Relaxed point defects in Si2Ni7 (P-31m)

Each is one defect in a periodic cell, named by the atoms that it adds and removes. Nearby atoms may have rearranged, and its site needn't be the most stable one. Unless it was free, the lattice is the bulk crystal's, which may come from another functional.

One Ni vacancy (Ni83Si24, net moment 16.9 μB), relaxed in r2SCAN:
107
Lattice="8.4941 0 -6.0064 -4.247 7.3561 -6.0064 4.247 7.3561 6.0064" pbc="T T T"
Ni 4.953 6.134 -10.028
Ni 2.836 7.356 -10.028
Ni 4.953 8.578 -10.028
Si 5.649 4.928 -8.013
Ni 3.537 6.126 -8.019
Si 1.443 7.356 -8.013
Ni 5.667 7.356 -8.019
Ni 3.537 8.586 -8.019
Si 5.649 9.784 -8.013
Ni 6.379 1.221 -6.006
Si 4.259 2.445 -6.006
Ni 2.124 3.678 -6.006
Ni 6.374 3.673 -6.007
Si -0.012 4.911 -6.006
Ni 4.249 4.882 -6.009
Ni -2.132 6.135 -6.006
Ni 2.104 6.121 -6.009
Ni 6.389 6.118 -6.009
Ni -0.006 7.356 -6.007
Ni 4.247 7.356 -6.007
Ni 2.104 8.592 -6.009
Ni 6.389 8.594 -6.009
Ni 4.249 9.83 -6.009
Ni 6.374 11.039 -6.007
Ni 4.949 1.221 -4.004
Si 7.097 2.42 -4.028
Ni 2.832 2.457 -3.999
Ni 0.712 3.682 -3.999
Ni 4.961 3.67 -4.003
Ni 9.209 3.681 -4.004
Ni -1.416 4.896 -4.004
Si 2.84 4.919 -4.017
Ni 7.082 4.894 -4.003
Ni 0.697 6.131 -4.003
Ni 4.96 6.122 -3.999
Ni 9.197 6.132 -3.999
Si -1.453 7.356 -4.028
Ni 2.822 7.356 -3.999
Si 7.061 7.356 -4.017
Ni 0.697 8.581 -4.003
Ni 4.96 8.59 -3.999
Ni 9.197 8.58 -3.999
Ni -1.416 9.816 -4.004
Si 2.84 9.793 -4.017
Ni 7.082 9.818 -4.003
Ni 0.712 11.031 -3.999
Ni 4.961 11.042 -4.003
Ni 9.209 11.031 -4.004
Ni 2.832 12.255 -3.999
Si 7.097 12.292 -4.028
Ni 4.949 13.491 -4.004
Ni 3.545 1.221 -2.002
Si 1.397 2.42 -1.979
Ni 5.662 2.457 -2.007
Ni -0.715 3.681 -2.002
Ni 3.533 3.67 -2.004
Ni 7.782 3.682 -2.007
Ni 1.412 4.894 -2.004
Si 5.654 4.919 -1.99
Ni 9.911 4.896 -2.002
Ni -0.703 6.132 -2.007
Ni 3.534 6.122 -2.007
Ni 7.797 6.131 -2.004
Si 1.433 7.356 -1.99
Ni 5.672 7.356 -2.007
Si 9.947 7.356 -1.979
Ni -0.703 8.58 -2.007
Ni 3.534 8.59 -2.007
Ni 7.797 8.581 -2.004
Ni 1.412 9.818 -2.004
Si 5.654 9.793 -1.99
Ni 9.911 9.816 -2.002
Ni -0.715 11.031 -2.002
Ni 3.533 11.042 -2.004
Ni 7.782 11.031 -2.007
Si 1.397 12.292 -1.979
Ni 5.662 12.255 -2.007
Ni 3.545 13.491 -2.002
Ni 2.115 1.221 0
Ni 0 2.442 0
Si 4.235 2.445 0
Ni 2.121 3.673 0
Ni 6.371 3.678 0
Si 0 4.891 0
Ni 4.245 4.882 0.002
Si 8.506 4.911 0
Ni 2.105 6.118 0.002
Ni 6.39 6.121 0.002
Ni 10.626 6.135 0
Ni 0 7.356 0
Ni 4.247 7.356 0
Ni 8.5 7.356 0
Ni 2.105 8.594 0.002
Ni 6.39 8.592 0.002
Si 0 9.821 0
Ni 4.245 9.83 0.002
Ni 2.121 11.039 0
Ni 0 12.27 0
Si 2.845 4.928 2.006
Ni 4.957 6.126 2.013
Ni 2.827 7.356 2.013
Si 7.051 7.356 2.006
Ni 4.957 8.586 2.013
Si 2.845 9.784 2.006
Ni 3.541 6.134 4.022
Ni 5.658 7.356 4.022
Ni 3.541 8.578 4.022

One Si vacancy (Ni84Si23, net moment 20.3 μB), relaxed in r2SCAN:
107
Lattice="8.4941 0 -6.0064 -4.247 7.3561 -6.0064 4.247 7.3561 6.0064" pbc="T T T"
Ni 4.964 6.121 -10.003
Ni 2.821 7.362 -10.003
Ni 4.962 8.589 -10.008
Si 5.685 4.917 -7.977
Ni 3.539 6.118 -8.016
Si 1.437 7.355 -7.999
Ni 5.672 7.358 -8.011
Ni 3.536 8.595 -8.016
Si 5.649 9.8 -8.01
Ni 6.356 1.236 -6.007
Si 4.26 2.46 -6.006
Ni 2.127 3.676 -6.007
Ni 6.39 3.689 -6.006
Ni 4.248 4.886 -6.006
Ni -2.11 6.124 -6.007
Ni 2.111 6.121 -6.007
Ni 6.381 6.124 -6.006
Ni 0 7.36 -6.007
Ni 4.251 7.354 -6.006
Ni 2.111 8.59 -6.006
Ni 6.386 8.59 -6.007
Ni 4.249 9.823 -6.005
Ni 6.374 11.032 -6.006
Si 4.247 12.26 -6.003
Ni 4.948 1.23 -4.002
Ni 2.831 2.462 -3.998
Si 7.101 2.465 -4.035
Ni 0.713 3.686 -4.004
Ni 4.958 3.675 -4.003
Ni 9.198 3.687 -4.01
Ni -1.412 4.895 -4.004
Si 2.832 4.92 -4.003
Ni 7.088 4.903 -4.01
Ni 0.698 6.131 -4.004
Ni 4.958 6.121 -4.001
Ni 9.196 6.123 -4.01
Si -1.43 7.349 -4.003
Si 7.078 7.33 -4.035
Ni 2.819 7.352 -3.996
Ni 0.7 8.577 -3.998
Ni 4.966 8.588 -3.996
Ni 9.198 8.581 -4.003
Ni -1.414 9.812 -4.003
Si 2.843 9.79 -4.014
Ni 7.085 9.812 -4.002
Ni 0.708 11.026 -4.002
Ni 4.962 11.039 -4.001
Ni 9.21 11.03 -3.998
Ni 2.832 12.252 -4.001
Si 7.088 12.279 -4.014
Ni 4.947 13.49 -4.001
Ni 3.546 1.23 -2.004
Si 1.393 2.465 -1.971
Ni 5.663 2.462 -2.008
Ni -0.704 3.687 -1.997
Ni 3.536 3.675 -2.003
Ni 7.781 3.686 -2.002
Ni 1.406 4.903 -1.997
Si 5.662 4.92 -2.003
Ni 9.906 4.895 -2.002
Ni -0.702 6.123 -1.997
Ni 3.536 6.121 -2.005
Ni 7.796 6.131 -2.002
Si 1.416 7.33 -1.971
Si 9.924 7.349 -2.003
Ni 5.675 7.352 -2.01
Ni -0.704 8.581 -2.003
Ni 3.528 8.588 -2.01
Ni 7.794 8.577 -2.008
Ni 1.409 9.812 -2.004
Si 5.651 9.79 -1.992
Ni 9.908 9.812 -2.003
Ni -0.716 11.03 -2.008
Ni 3.532 11.039 -2.006
Ni 7.786 11.026 -2.004
Si 1.406 12.279 -1.992
Ni 5.662 12.252 -2.006
Ni 3.547 13.49 -2.006
Ni 0 0.005 0
Ni 2.138 1.236 0.001
Ni 0 2.464 0
Si 4.234 2.46 0
Ni 2.104 3.689 0
Ni 6.367 3.676 0.001
Ni 4.246 4.886 -0.001
Ni 2.113 6.124 0
Ni 6.383 6.121 0.001
Ni 10.604 6.124 0.001
Ni 0 7.333 0
Ni 4.243 7.354 0
Ni 8.494 7.36 0.001
Ni 2.108 8.59 0.001
Ni 6.383 8.59 0
Si 0 9.793 0
Ni 4.245 9.823 -0.001
Ni 2.12 11.032 -0.001
Ni 0 12.245 0
Si 4.247 12.26 -0.004
Si 2.809 4.917 1.971
Ni 4.955 6.118 2.01
Ni 2.822 7.358 2.005
Si 7.057 7.355 1.992
Ni 4.958 8.595 2.01
Si 2.845 9.8 2.003
Ni 3.53 6.121 3.996
Ni 5.673 7.362 3.996
Ni 3.532 8.589 4.001
